Relaxed point defects in Bi2Ga4O9 (Pbam)

Each is one defect in a periodic cell, named by the atoms that it adds and removes. Nearby atoms may have rearranged, and its site needn't be the most stable one. Unless it was free, the lattice is the bulk crystal's, which may come from another functional.

One interstitial H atom (Bi8Ga16HO36, charge +1), loosely relaxed in r2SCAN:
61
Lattice="7.9647 0 5.9056 -7.9647 0 5.9056 0 -8.3105 5.9056" pbc="T T T"
Ga -0.019 -0.005 1.538
Ga 1.156 -2.804 3.008
O -1.082 -0.732 2.977
O -0.046 -4.139 3.314
O -2.966 -2.405 4.447
O 1.038 -1.676 4.487
Bi 1.31 -5.559 5.709
Bi -1.383 -2.729 5.843
O -2.795 -4.716 5.88
O 2.751 -3.566 5.86
Bi 2.61 -1.38 5.931
O 6.744 -0.56 5.938
O -1.191 -0.531 5.924
Bi -5.392 -1.414 5.974
O -1.035 -6.571 7.321
O 5.003 -2.457 7.322
O -2.979 -2.416 7.286
O 0.991 -1.721 7.328
O 2.638 -5.684 7.436
Ga -3.972 -4.126 7.405
Ga 3.913 -4.139 7.398
O -6.989 -1.769 7.361
H 1.072 -4.935 8.479
O 3.974 -0.012 8.503
Ga -5.162 -6.98 8.823
Ga 2.779 -6.947 8.811
O 4.971 -4.955 8.816
O 0.314 -4.384 8.786
O -5.07 -3.419 8.839
Ga 5.154 -1.355 8.816
Ga -2.838 -1.318 8.787
O 1.034 -7.539 8.874
Ga -1.227 -5.609 8.869
Ga 6.737 -5.486 8.899
O -2.837 -4.782 8.86
O 2.954 -3.298 8.87
Ga 1.26 -2.653 8.876
O -1.074 -0.783 8.855
Ga -0.001 -8.302 10.314
Ga -4.007 -4.131 10.278
Ga 3.984 -4.149 10.278
Ga -0.049 -0.004 10.311
O -1.026 -6.557 10.427
O 6.878 -6.621 10.376
O -4.941 -5.936 10.361
O 2.951 -5.903 10.361
O -3.046 -2.329 10.359
O 0.952 -1.749 10.43
O -6.815 -7.753 11.821
O 1.188 -7.731 11.848
Bi 5.317 -6.906 11.835
Bi 1.404 -5.56 11.819
O -2.865 -4.708 11.801
O 2.798 -3.592 11.786
Bi -1.447 -2.72 11.761
Bi -2.595 -6.896 11.886
O 2.985 -5.854 13.246
O -0.993 -6.523 13.264
Ga -0.005 -8.285 13.35
O -3.97 -8.239 14.322
O 1.055 -7.56 14.799

One interstitial H atom (Bi8Ga16HO36, charge -1), loosely relaxed in r2SCAN:
61
Lattice="7.9647 0 5.9056 -7.9647 0 5.9056 0 -8.3105 5.9056" pbc="T T T"
Ga 1.189 -2.792 2.875
O -1.06 -0.749 2.899
O 4.018 -0.049 3.874
O 1.012 -1.764 4.427
O -2.919 -2.464 4.49
Bi -5.358 -1.365 5.792
Bi 2.61 -1.367 5.833
O -1.197 -0.542 5.823
O -2.789 -4.706 5.929
O 2.784 -3.571 5.904
O 6.766 -0.56 5.855
Bi 1.359 -5.532 5.969
Bi -1.395 -2.735 6.009
O -0.987 -6.61 7.27
O 4.961 -2.361 7.344
O -6.907 -1.695 7.277
O 0.986 -1.681 7.283
Ga 0.025 -8.303 7.369
O 2.883 -5.787 7.412
Ga -3.986 -4.161 7.437
Ga 3.942 -4.127 7.441
O -3.007 -2.372 7.392
O -0.022 -4.13 8.42
O 1.129 -7.606 8.806
Ga 2.941 -7.146 8.777
Ga -1.168 -5.514 8.762
O 5.037 -4.887 8.846
Ga 1.153 -2.774 8.782
O -1.13 -0.7 8.794
Ga -5.179 -6.94 8.898
O -2.928 -4.962 8.857
O -5.039 -3.4 8.87
O 2.915 -3.313 8.888
Ga 5.164 -1.354 8.906
Ga -2.862 -1.313 8.953
O -3.976 -8.29 9.213
Ga 0.024 -8.308 10.222
Ga -0.034 -0.004 10.231
O -0.933 -6.524 10.313
O 6.924 -6.548 10.312
O 2.97 -5.877 10.306
Ga -3.973 -4.163 10.314
Ga 3.98 -4.158 10.3
O 0.89 -1.789 10.34
O -5.04 -5.841 10.395
O -2.865 -2.539 10.369
O -6.787 -7.741 11.723
Bi -2.616 -6.911 11.674
Bi 5.337 -6.93 11.727
O 1.186 -7.756 11.75
Bi 1.433 -5.575 11.762
O 2.805 -3.607 11.832
O -2.811 -4.711 11.856
Bi -1.371 -2.759 11.891
O -1.071 -6.61 13.176
O 2.976 -5.935 13.236
Ga -0.027 -8.29 13.27
H -4.332 -8.139 13.295
O -0.013 -4.137 14.404
O 1.051 -7.558 14.717
Ga -1.198 -5.502 14.67

One interstitial H atom (Bi8Ga16HO36, atomic moments summing to 0.7 μB), loosely relaxed in r2SCAN:
61
Lattice="7.9647 0 5.9056 -7.9647 0 5.9056 0 -8.3105 5.9056" pbc="T T T"
Ga 1.174 -2.797 2.867
O -1.076 -0.746 2.908
O 0.978 -1.773 4.423
O -2.94 -2.469 4.497
Bi -5.368 -1.394 5.788
Bi 2.578 -1.401 5.811
O -1.203 -0.553 5.839
O 6.772 -0.55 5.849
O -2.792 -4.714 5.937
O 2.773 -3.584 5.933
Bi 1.364 -5.554 5.967
Bi -1.386 -2.746 5.972
O -1.045 -6.619 7.286
O -6.918 -1.683 7.284
O 1.028 -1.681 7.286
Ga 0 -8.309 7.372
O 2.947 -5.879 7.377
O -2.973 -2.414 7.374
O 4.944 -2.355 7.359
Ga -3.981 -4.162 7.453
Ga 3.958 -4.136 7.451
O -0.01 -4.144 8.4
O 1.064 -7.561 8.813
Ga -1.177 -5.501 8.771
Ga 1.161 -2.794 8.776
O -1.079 -0.739 8.813
Ga -5.167 -6.95 8.922
Ga 2.786 -6.934 8.908
O -2.923 -4.924 8.885
O 5.028 -4.907 8.87
O -5.053 -3.397 8.873
O 2.906 -3.372 8.888
Ga -2.802 -1.363 8.906
Ga 5.152 -1.348 8.923
O -3.984 -8.298 9.297
O 3.982 -8.298 9.277
Ga -0.009 -8.304 10.24
O -0.953 -6.512 10.327
O 6.971 -6.521 10.324
Ga 3.975 -4.151 10.32
Ga -3.991 -4.15 10.32
O 0.939 -1.784 10.332
O -5.041 -5.832 10.406
O 2.924 -5.837 10.404
O -2.944 -2.462 10.401
O -6.781 -7.745 11.745
Bi -2.614 -6.908 11.685
Bi 5.371 -6.898 11.712
O 1.175 -7.748 11.753
Bi 1.384 -5.564 11.895
O -2.816 -4.698 11.855
O 2.796 -3.601 11.853
Bi -1.405 -2.736 11.895
H -3.983 -8.289 13.143
O -1.065 -6.618 13.186
Ga -0.018 -8.301 13.277
O 3 -5.942 13.265
O -0.016 -4.144 14.34
O 1.061 -7.554 14.718
Ga -1.198 -5.501 14.67
Ga -0.009 -8.304 16.146

N in place of one O atom (Bi8Ga16NO35, charge -1), loosely relaxed in r2SCAN:
60
Lattice="7.9647 0 5.9056 -7.9647 0 5.9056 0 -8.3105 5.9056" pbc="T T T"
Ga 1.191 -2.809 3.026
O -1.041 -0.731 2.978
O -0.019 -4.139 3.338
O -2.936 -2.391 4.443
O 1.069 -1.681 4.506
Bi -1.34 -2.765 5.829
Bi 1.38 -5.652 5.861
O -2.76 -4.709 5.867
O 2.85 -3.553 5.877
Bi 2.613 -1.4 5.996
Bi -5.424 -1.304 5.999
O -1.17 -0.565 5.951
O 6.71 -0.564 5.953
O 2.981 -5.832 7.328
O -2.872 -2.487 7.324
O 5.06 -2.465 7.326
Ga 0.023 -8.285 7.444
O -1.013 -6.527 7.374
Ga -3.968 -4.136 7.384
Ga 3.997 -4.141 7.395
O -6.998 -1.817 7.375
O 1.002 -1.775 7.373
O -4.01 -0.042 8.457
O 3.971 -0.022 8.514
Ga 2.816 -6.958 8.798
Ga -5.152 -6.946 8.812
O -2.907 -4.895 8.839
O 5.054 -4.9 8.839
O -5.035 -3.396 8.834
O 2.944 -3.384 8.841
Ga -2.78 -1.358 8.794
Ga 5.194 -1.349 8.809
O 1.07 -7.52 8.917
Ga -1.179 -5.509 8.926
Ga 1.2 -2.813 8.919
O -1.052 -0.734 8.892
O 0.053 -4.202 9.231
Ga 0.015 -8.297 10.336
Ga -3.978 -4.147 10.27
Ga 4.005 -4.134 10.274
O -2.975 -2.377 10.348
O -1.062 -6.624 10.412
O 6.889 -6.622 10.402
O 3.04 -5.954 10.358
O -4.941 -5.914 10.354
O 1.021 -1.732 10.408
Bi 1.441 -5.533 11.724
Bi -1.365 -2.719 11.739
O -2.778 -4.717 11.777
O 2.813 -3.639 11.763
N -6.755 -7.786 11.86
O 1.194 -7.742 11.86
Bi -2.602 -6.889 11.891
Bi 5.356 -6.9 11.89
O 2.968 -5.851 13.221
O -0.997 -6.532 13.274
Ga 0.009 -8.3 13.363
O 1.07 -7.531 14.772
Ga -1.181 -5.508 14.828
Ga 0.029 -8.294 16.255

N in place of one O atom (Bi8Ga16NO35, charge +1, atomic moments summing to 1.3 μB), loosely relaxed in r2SCAN:
60
Lattice="7.9647 0 5.9056 -7.9647 0 5.9056 0 -8.3105 5.9056" pbc="T T T"
Ga 0.005 -0.003 1.515
Ga 1.191 -2.795 2.952
O -1.049 -0.761 2.951
Ga 0.006 -0.004 4.389
O -2.97 -2.43 4.463
O 1.036 -1.713 4.466
Bi 1.392 -5.57 5.86
O -2.8 -4.727 5.901
O 2.802 -3.58 5.901
Bi -1.391 -2.736 5.863
Bi 2.633 -1.39 5.862
O -1.186 -0.567 5.901
O 6.78 -0.567 5.905
Bi -5.329 -1.387 5.953
O -1.045 -6.602 7.299
O 2.939 -5.874 7.33
O -2.945 -2.428 7.326
O 4.992 -2.43 7.341
O -6.927 -1.711 7.345
O 1.046 -1.708 7.303
Ga 3.981 -4.167 7.417
Ga -3.981 -4.141 7.419
O 1.025 -7.485 8.858
Ga -5.173 -6.96 8.855
Ga 2.791 -6.944 8.857
Ga -1.282 -5.673 8.856
O -2.914 -4.889 8.856
O 5.026 -4.932 8.856
N 0.002 -4.155 8.863
O -5.026 -3.377 8.858
O 2.92 -3.413 8.856
Ga 1.283 -2.636 8.861
Ga -2.791 -1.361 8.856
Ga 5.176 -1.348 8.854
O -1.024 -0.824 8.857
Ga 3.982 -4.165 10.295
Ga -3.979 -4.14 10.295
O -1.047 -6.605 10.412
O 6.93 -6.594 10.368
O -4.987 -5.88 10.37
O 2.944 -5.876 10.387
O -2.941 -2.43 10.384
O 1.048 -1.703 10.415
O -6.777 -7.74 11.808
O 1.186 -7.741 11.813
Bi 5.332 -6.919 11.762
O -2.8 -4.729 11.812
O 2.801 -3.579 11.812
Bi -2.633 -6.92 11.853
Bi 1.391 -5.571 11.852
Bi -1.391 -2.737 11.85
O -1.036 -6.597 13.247
O 2.972 -5.876 13.248
Ga -0.005 -8.305 13.325
O -3.98 -8.306 14.76
O 3.985 -8.308 14.753
O 1.051 -7.547 14.762
Ga -1.191 -5.511 14.758
O 0.001 -4.154 14.75
Ga -0.004 -8.304 16.2

N in place of one O atom (Bi8Ga16NO35, atomic moments summing to 0.7 μB), loosely relaxed in r2SCAN:
60
Lattice="7.9647 0 5.9056 -7.9647 0 5.9056 0 -8.3105 5.9056" pbc="T T T"
Ga -0.007 -0.008 1.55
Ga 1.178 -2.794 3.021
O -1.06 -0.786 2.978
O -0.002 -4.147 3.367
O -2.998 -2.372 4.45
Ga -0.005 -0.004 4.42
O 1.052 -1.677 4.506
Bi 1.381 -5.553 5.842
Bi -1.379 -2.754 5.826
O -2.798 -4.723 5.866
O 2.8 -3.587 5.865
O 6.785 -0.572 5.935
Bi -5.348 -1.393 6.014
Bi 2.612 -1.4 5.973
O -1.184 -0.564 5.96
O 2.94 -5.843 7.315
O -2.92 -2.476 7.318
O 5.006 -2.462 7.3
O -1.021 -6.572 7.365
Ga -3.985 -4.151 7.392
Ga 3.982 -4.154 7.395
O -6.972 -1.773 7.37
O 1.03 -1.734 7.366
O -3.974 -0.005 8.497
Ga -5.158 -6.95 8.805
Ga 2.801 -6.959 8.803
O -2.955 -4.944 8.828
O 5.052 -4.907 8.837
O -5.046 -3.39 8.838
O 2.913 -3.412 8.842
Ga -2.783 -1.361 8.807
Ga 5.156 -1.355 8.791
O 1.053 -7.537 8.885
Ga -1.223 -5.544 8.911
Ga 1.2 -2.756 8.918
O -1.041 -0.772 8.887
N -0.113 -4.064 9.3
Ga -3.984 -4.157 10.264
Ga 3.984 -4.154 10.266
O -2.968 -2.402 10.349
O -1.085 -6.664 10.396
O 6.923 -6.625 10.409
O -4.976 -5.931 10.365
O 2.985 -5.925 10.354
O 1.12 -1.625 10.399
Bi 1.383 -5.556 11.748
Bi -1.363 -2.782 11.737
O 1.187 -7.736 11.846
O -2.794 -4.722 11.774
O 2.801 -3.584 11.777
O -6.774 -7.738 11.872
Bi -2.602 -6.907 11.906
Bi 5.368 -6.916 11.871
O 2.922 -5.835 13.219
O -0.984 -6.529 13.273
Ga 0.012 -8.303 13.363
O 3.982 -8.304 14.349
O 1.058 -7.518 14.789
Ga -1.173 -5.507 14.831
Ga 0.017 -8.305 16.236

N in place of one O atom (Bi8Ga16NO35, charge +3, atomic moments summing to 1.5 μB), loosely relaxed in r2SCAN:
60
Lattice="7.9647 0 5.9056 -7.9647 0 5.9056 0 -8.3105 5.9056" pbc="T T T"
Ga 0.006 -0.012 1.655
Ga 1.229 -2.714 2.922
O -1.058 -0.827 2.994
O 0.164 -4.261 3.286
O -3.047 -2.485 4.429
O 0.995 -1.797 4.524
Ga -0.053 -0.048 4.452
Bi 1.028 -5.031 5.254
O -2.775 -4.756 5.849
O 2.762 -3.615 5.895
Bi -1.454 -2.749 5.855
Bi -5.195 -1.511 5.919
O -1.264 -0.561 5.935
O 7.069 -0.442 5.906
Bi 2.549 -1.402 5.955
N 1.79 -7.172 6.425
O 2.611 -6.469 7.094
O -2.999 -2.495 7.293
O 4.989 -2.258 7.286
O -6.9 -1.683 7.314
O -0.904 -6.522 7.413
Ga -3.983 -4.239 7.409
Ga 4.074 -3.933 7.373
O 0.986 -1.791 7.373
Ga -0.011 -0.027 7.424
O 5.027 -4.937 8.733
O 2.839 -3.599 8.783
O -5.02 -3.359 8.813
Ga -2.81 -1.404 8.789
O -1.076 -0.79 8.84
Ga -5.131 -6.963 8.868
O -2.924 -4.943 8.861
Ga 1.158 -2.819 8.93
Ga 5.135 -1.304 8.892
O 1.072 -7.65 8.987
Ga 2.819 -7.172 8.994
Ga -1.156 -5.462 8.956
O -3.903 -8.217 9.312
O -0.164 -3.987 9.432
Ga 3.967 -4.254 10.229
Ga 0 -0.053 10.175
O -5.159 -5.737 10.276
Ga -3.965 -4.126 10.254
O -1.002 -6.612 10.415
O 7.069 -6.538 10.389
O 3.012 -5.996 10.373
O -2.983 -2.35 10.377
O 1.16 -1.611 10.382
Bi -1.337 -2.725 11.685
O 1.164 -7.814 11.841
Bi -2.591 -6.908 11.807
Bi 1.392 -5.635 11.793
O -2.813 -4.645 11.799
O 2.81 -3.653 11.767
Bi 5.498 -6.885 11.89
O -0.961 -6.564 13.214
O 3.014 -5.97 13.2
O -3.894 -8.309 14.355
Ga -1.2 -5.538 14.717
O 1.079 -7.55 14.76

N in place of one O atom (Bi8Ga16NO35, charge +2, atomic moments summing to 0.8 μB), loosely relaxed in r2SCAN:
60
Lattice="7.9647 0 5.9056 -7.9647 0 5.9056 0 -8.3105 5.9056" pbc="T T T"
O -1.049 -0.769 2.948
Ga 1.194 -2.785 2.959
O 0.132 -4.295 3.287
O -2.974 -2.511 4.397
O 0.953 -1.813 4.536
Ga -0.079 -0.054 4.451
Bi 1.09 -5.225 5.365
O -2.777 -4.758 5.844
O 2.784 -3.608 5.909
Bi -1.425 -2.77 5.859
Bi 2.527 -1.408 5.934
O -1.281 -0.575 5.927
O 7.052 -0.443 5.918
Bi -5.239 -1.481 5.988
N 1.564 -7.253 6.387
O 2.419 -6.42 7.088
O -2.994 -2.49 7.278
O 4.997 -2.252 7.283
O -6.93 -1.758 7.338
O -0.881 -6.467 7.405
Ga -3.984 -4.22 7.4
Ga 4.075 -3.922 7.356
O 0.982 -1.774 7.383
Ga -0.038 -0.01 7.421
Ga 0.117 -8.282 7.537
O -3.95 -0.02 8.355
O 5.002 -4.954 8.703
O -2.903 -4.905 8.845
O 2.857 -3.561 8.789
O -5.02 -3.349 8.815
Ga -2.824 -1.388 8.768
O -1.086 -0.781 8.841
Ga 2.804 -7.102 8.88
Ga -5.144 -6.954 8.866
Ga 1.181 -2.785 8.945
Ga 5.166 -1.297 8.884
Ga -1.148 -5.45 8.966
O 1.089 -7.663 9.06
O -3.928 -8.239 9.286
O -0.111 -3.999 9.446
Ga 3.983 -4.236 10.225
Ga -0.019 -0.026 10.186
O 3.04 -6.001 10.342
O -5.083 -5.738 10.274
Ga -3.959 -4.109 10.256
O -1.031 -6.614 10.416
O 6.994 -6.568 10.379
O -2.983 -2.323 10.368
O 1.139 -1.583 10.4
Bi 1.41 -5.65 11.747
Bi -1.332 -2.685 11.692
Bi -2.624 -6.895 11.805
O -2.797 -4.641 11.79
O 2.818 -3.638 11.756
O 1.144 -7.818 11.855
Bi 5.5 -6.887 11.931
O -0.996 -6.572 13.212
O 3.018 -5.966 13.193
Ga -1.208 -5.538 14.718
O 1.059 -7.525 14.766

One O vacancy (Bi8Ga16O35), loosely relaxed in r2SCAN:
59
Lattice="7.9647 0 5.9056 -7.9647 0 5.9056 0 -8.3105 5.9056" pbc="T T T"
O 0.001 -4.156 2.954
Ga 1.214 -2.792 2.954
O -1.055 -0.726 2.954
O 3.982 -0.001 2.952
O -3.015 -2.428 4.447
O 1.039 -1.721 4.477
Bi 1.403 -5.588 5.838
Bi -1.402 -2.722 5.836
Bi -5.412 -1.448 5.818
O -2.793 -4.691 5.886
O 2.794 -3.619 5.885
O -1.184 -0.537 5.854
Bi 2.554 -1.448 5.997
O 6.781 -0.537 5.955
O 2.944 -5.905 7.31
O -2.941 -2.407 7.311
O -6.929 -1.723 7.335
Ga 0.035 -8.282 7.435
O -0.912 -6.472 7.353
Ga 3.936 -4.175 7.431
Ga -3.934 -4.137 7.432
O 4.952 -2.43 7.366
O 0.91 -1.841 7.352
Ga -0.035 -0.028 7.435
O 1.09 -7.551 8.858
Ga -5.177 -6.974 8.858
Ga 2.823 -6.948 8.858
Ga -0.958 -5.269 8.859
O 5.005 -4.922 8.859
O -2.79 -4.834 8.861
O 2.79 -3.477 8.856
O -5.004 -3.389 8.858
Ga 0.959 -3.042 8.858
Ga -2.823 -1.363 8.858
Ga 5.178 -1.337 8.859
O -1.09 -0.759 8.859
O 3.982 -0.001 8.857
Ga 0.036 -8.282 10.282
Ga 3.935 -4.174 10.285
Ga -3.935 -4.136 10.285
Ga -0.034 -0.029 10.282
O 6.929 -6.588 10.382
O -0.91 -6.47 10.365
O -4.951 -5.881 10.35
O 2.942 -5.904 10.406
O -2.944 -2.405 10.407
O 0.913 -1.839 10.364
Bi -2.553 -6.862 11.72
O -6.78 -7.774 11.762
O -2.794 -4.692 11.831
O 2.794 -3.619 11.831
O 1.185 -7.774 11.863
Bi 5.413 -6.862 11.899
Bi 1.403 -5.589 11.881
Bi -1.402 -2.723 11.878
O -1.038 -6.589 13.24
O 3.016 -5.883 13.27
O 1.055 -7.585 14.763
Ga -1.213 -5.519 14.764

One O vacancy (Bi8Ga16O35, charge +1, atomic moments summing to 0.7 μB), loosely relaxed in r2SCAN:
59
Lattice="7.9647 0 5.9056 -7.9647 0 5.9056 0 -8.3105 5.9056" pbc="T T T"
Ga 1.17 -2.777 2.906
O -1.106 -0.778 2.991
O 3.981 -0.013 3.445
Ga 0.01 -0.022 4.409
O -3.071 -2.335 4.478
O 0.963 -1.783 4.472
Bi 1.482 -5.779 5.9
O -2.862 -4.668 5.904
O 2.826 -3.707 5.902
Bi -1.462 -2.706 5.903
Bi 2.579 -1.489 5.909
Bi -5.292 -1.417 5.907
O -1.191 -0.552 5.903
O 6.965 -0.464 5.903
O -0.953 -6.512 7.35
O 5.042 -2.486 7.304
O -3.072 -2.332 7.327
O 0.961 -1.785 7.336
O 3.083 -6.014 7.363
Ga 4.011 -4.192 7.425
Ga -4.033 -4.144 7.435
O -6.869 -1.571 7.353
Ga 0.008 -0.021 7.399
Ga -0.088 -8.306 7.535
O 3.963 -0.03 8.357
O -2.904 -4.89 8.816
O 2.9 -3.411 8.819
Ga 5.115 -1.373 8.785
O -1.101 -0.782 8.819
O 1.057 -7.535 8.863
Ga 2.822 -6.979 8.949
Ga -1.155 -5.466 8.903
O 5.06 -4.893 8.895
O -5.065 -3.409 8.893
Ga 1.171 -2.777 8.904
Ga -2.847 -1.37 8.925
O -0.044 -4.075 9.33
O -4.878 -6.018 10.349
Ga -3.953 -4.189 10.286
Ga 3.932 -4.142 10.277
O -1.026 -6.619 10.368
O 7.014 -6.509 10.362
O 2.916 -5.823 10.401
O -2.923 -2.484 10.405
O 1.103 -1.566 10.359
O 1.2 -7.766 11.81
Bi -2.581 -6.916 11.807
Bi 5.405 -6.841 11.804
Bi 1.3 -5.56 11.81
O -2.72 -4.736 11.807
O 2.74 -3.518 11.809
Bi -1.324 -2.84 11.807
O 2.916 -5.823 13.22
O -1.031 -6.622 13.25
O -0.041 -4.076 14.288
Ga 2.822 -6.983 14.669
Ga -1.155 -5.465 14.713
O 1.054 -7.53 14.753
Ga -0.084 -8.305 16.084

One O vacancy (Bi8Ga16O35, charge +2), loosely relaxed in r2SCAN:
59
Lattice="7.9647 0 5.9056 -7.9647 0 5.9056 0 -8.3105 5.9056" pbc="T T T"
Ga -0.131 -0.12 1.374
Ga 1.142 -2.81 2.947
O -0.997 -0.685 2.949
O 3.859 -0.078 3.07
O 1.055 -1.652 4.418
O -2.879 -2.486 4.452
Ga -0.125 -0.122 4.522
O 6.712 -0.611 5.842
Bi 1.363 -5.582 5.905
O -2.811 -4.707 5.931
O 2.782 -3.572 5.895
Bi -5.347 -1.368 5.916
Bi 2.628 -1.369 5.873
Bi -1.395 -2.827 5.992
O -1.25 -0.609 5.958
O 2.96 -5.875 7.31
O 1.051 -1.687 7.325
O -0.904 -6.607 7.37
Ga -4.034 -4.167 7.441
Ga 3.958 -4.108 7.388
O 5.091 -2.494 7.359
O -3.012 -2.438 7.352
O -6.901 -1.638 7.391
Ga -0.01 -0.004 7.439
O -3.859 -8.26 8.839
O -0.037 -4.086 8.826
O 7.752 -4.014 8.818
Ga 1.204 -2.762 8.848
Ga -5.148 -6.976 8.853
Ga 3.559 -6.634 8.87
Ga -1.181 -5.475 8.851
O 4.921 -5.164 8.863
O -2.942 -4.967 8.856
O -5.117 -3.468 8.863
O 2.955 -3.367 8.853
Ga -2.803 -1.375 8.871
Ga 5.202 -1.391 8.855
O -1.081 -0.755 8.853
O -0.896 -6.602 10.335
Ga -4.027 -4.173 10.278
Ga 3.949 -4.098 10.329
Ga -0.013 -0.002 10.265
O 6.924 -6.587 10.395
O -5.006 -5.924 10.399
O 2.934 -5.839 10.402
O -2.991 -2.467 10.367
O 1.048 -1.69 10.376
O 1.146 -7.76 11.749
Bi -2.583 -6.877 11.701
Bi -1.388 -2.836 11.737
Bi 1.354 -5.576 11.821
O -2.801 -4.717 11.789
O 2.773 -3.56 11.826
O -6.823 -7.763 11.859
Bi 5.378 -6.872 11.902
O -1.054 -6.602 13.22
O 2.954 -5.915 13.22
O 1.044 -7.507 14.757
Ga -1.176 -5.541 14.755

One O vacancy (Bi8Ga16O35, charge -2), loosely relaxed in r2SCAN:
59
Lattice="7.9647 0 5.9056 -7.9647 0 5.9056 0 -8.3105 5.9056" pbc="T T T"
Ga 1.155 -2.788 2.921
O -1.059 -0.746 2.944
O 3.968 -0.035 3.48
Ga -0.013 0.001 4.411
O -3.025 -2.315 4.468
O 0.973 -1.783 4.487
Bi 1.266 -6.082 5.902
O -2.87 -4.656 5.905
O 2.886 -3.625 5.904
Bi -1.405 -2.731 5.904
Bi 2.623 -1.486 5.907
Bi -5.319 -1.303 5.901
O -1.168 -0.583 5.904
O 6.849 -0.507 5.901
O 3.243 -6.092 7.327
O 5.064 -2.485 7.32
O -3.027 -2.311 7.336
O 0.969 -1.791 7.321
O -6.915 -1.637 7.336
O -1.086 -6.541 7.355
Ga 3.984 -4.222 7.404
Ga -4.023 -4.094 7.427
Ga -0.013 -0.001 7.398
Ga 0.018 -8.245 7.46
O 3.974 -0.035 8.32
Ga -5.109 -6.973 8.799
O -2.891 -4.82 8.809
O 2.897 -3.404 8.816
Ga 5.159 -1.343 8.779
O 1.084 -7.539 8.939
Ga 2.849 -6.969 8.918
Ga -1.172 -5.474 8.899
O 5.07 -4.834 8.904
O -5.068 -3.4 8.899
Ga 1.154 -2.798 8.887
Ga -2.808 -1.342 8.934
O -1.062 -0.742 8.865
O -0.038 -4.104 9.323
Ga -3.98 -4.221 10.31
Ga 3.943 -4.098 10.286
O -1.064 -6.609 10.375
O 6.897 -6.531 10.366
O -4.704 -6.094 10.385
O 2.921 -5.806 10.394
O -2.901 -2.482 10.394
O 1.047 -1.644 10.376
O 1.177 -7.733 11.81
Bi -2.723 -6.913 11.813
Bi 5.283 -6.887 11.808
Bi 1.3 -5.554 11.813
O -2.716 -4.748 11.812
O 2.771 -3.469 11.808
Bi -1.305 -2.77 11.809
O -1.056 -6.605 13.244
O 2.921 -5.803 13.232
O -0.04 -4.093 14.301
O 1.091 -7.547 14.677
Ga -1.166 -5.471 14.722
Ga 0.023 -8.248 16.157

One O vacancy (Bi8Ga16O35, charge -1, atomic moments summing to 0.7 μB), loosely relaxed in r2SCAN:
59
Lattice="7.9647 0 5.9056 -7.9647 0 5.9056 0 -8.3105 5.9056" pbc="T T T"
Ga 1.16 -2.788 2.925
O -1.064 -0.749 2.948
O 3.976 -0.025 3.463
Ga -0.002 -0.003 4.404
O -3.025 -2.327 4.458
O 0.967 -1.776 4.481
Bi 1.313 -6.045 5.901
O -2.864 -4.661 5.904
O 2.882 -3.625 5.903
Bi -1.434 -2.707 5.904
Bi 2.614 -1.488 5.906
Bi -5.324 -1.351 5.901
O -1.181 -0.564 5.904
O 6.87 -0.508 5.902
O 3.185 -6.076 7.33
O 5.055 -2.49 7.319
O -3.028 -2.322 7.345
O 0.965 -1.781 7.325
O -6.887 -1.616 7.349
O -1.042 -6.527 7.353
Ga 3.98 -4.217 7.404
Ga -4.026 -4.108 7.429
Ga -0.002 -0.004 7.404
Ga -0.005 -8.26 7.463
O 3.971 -0.033 8.34
Ga -5.119 -6.968 8.788
O -2.907 -4.853 8.812
O 2.894 -3.414 8.816
Ga 5.16 -1.349 8.775
O 1.077 -7.532 8.905
Ga 2.843 -6.965 8.926
Ga -1.175 -5.472 8.899
O 5.056 -4.864 8.898
O -5.071 -3.411 8.897
Ga 1.16 -2.793 8.881
Ga -2.806 -1.347 8.937
O -1.064 -0.748 8.861
O -0.051 -4.087 9.318
Ga -3.984 -4.216 10.308
Ga 3.939 -4.111 10.282
O -1.056 -6.613 10.37
O 6.932 -6.52 10.362
O -4.77 -6.078 10.382
O 2.923 -5.813 10.399
O -2.911 -2.488 10.393
O 1.078 -1.618 10.36
O 1.177 -7.733 11.809
Bi -2.672 -6.907 11.811
Bi 5.325 -6.874 11.805
Bi 1.301 -5.55 11.81
O -2.717 -4.744 11.809
O 2.76 -3.489 11.808
Bi -1.322 -2.801 11.809
O -1.052 -6.611 13.247
O 2.923 -5.811 13.224
O -0.052 -4.082 14.302
O 1.079 -7.532 14.711
Ga -1.172 -5.47 14.718
Ga -0.001 -8.261 16.154

One O vacancy (Bi8Ga16O35, charge +2), relaxed in HSE06:
59
Lattice="7.9647 0 5.9056 -7.9647 0 5.9056 0 -8.3105 5.9056" pbc="T T T"
Ga -0.141 -0.127 1.365
Ga 1.138 -2.813 2.947
O -0.996 -0.681 2.95
O 3.927 -0.028 3.042
O -2.88 -2.489 4.444
O 1.048 -1.652 4.412
Ga -0.137 -0.13 4.532
O 6.708 -0.61 5.839
Bi 1.386 -5.596 5.898
O -2.809 -4.701 5.928
O 2.78 -3.57 5.886
Bi -5.377 -1.38 5.92
Bi 2.592 -1.38 5.874
Bi -1.427 -2.817 6.001
O -1.255 -0.605 5.962
O 2.958 -5.868 7.317
O 1.047 -1.697 7.328
O -0.916 -6.613 7.375
Ga -4.034 -4.168 7.447
Ga 3.944 -4.095 7.383
O 5.087 -2.492 7.369
O -3.011 -2.435 7.363
O -6.907 -1.637 7.397
Ga -0.006 -0.009 7.446
O -3.89 -8.288 8.847
Ga -1.184 -5.473 8.849
O -0.029 -4.099 8.821
O 7.783 -4.043 8.812
Ga 1.199 -2.774 8.848
Ga -5.145 -6.987 8.856
Ga 3.581 -6.609 8.868
O 4.929 -5.153 8.861
O -2.939 -4.954 8.856
O -5.12 -3.466 8.862
O 2.947 -3.38 8.856
Ga -2.794 -1.36 8.869
Ga 5.199 -1.379 8.858
O -1.071 -0.755 8.855
O -0.909 -6.607 10.327
Ga -4.028 -4.172 10.272
Ga 3.938 -4.089 10.336
Ga -0.009 -0.006 10.261
O 6.935 -6.579 10.393
O -5.01 -5.924 10.392
O 2.938 -5.839 10.396
O -2.993 -2.459 10.357
O 1.043 -1.704 10.376
O 1.142 -7.762 11.748
Bi -2.561 -6.859 11.719
Bi -1.42 -2.824 11.733
Bi 1.379 -5.593 11.825
O -2.802 -4.708 11.795
O 2.772 -3.561 11.834
O -6.826 -7.764 11.861
Bi 5.401 -6.86 11.881
O -1.042 -6.593 13.223
O 2.952 -5.918 13.23
O 1.059 -7.534 14.759
Ga -1.171 -5.538 14.756
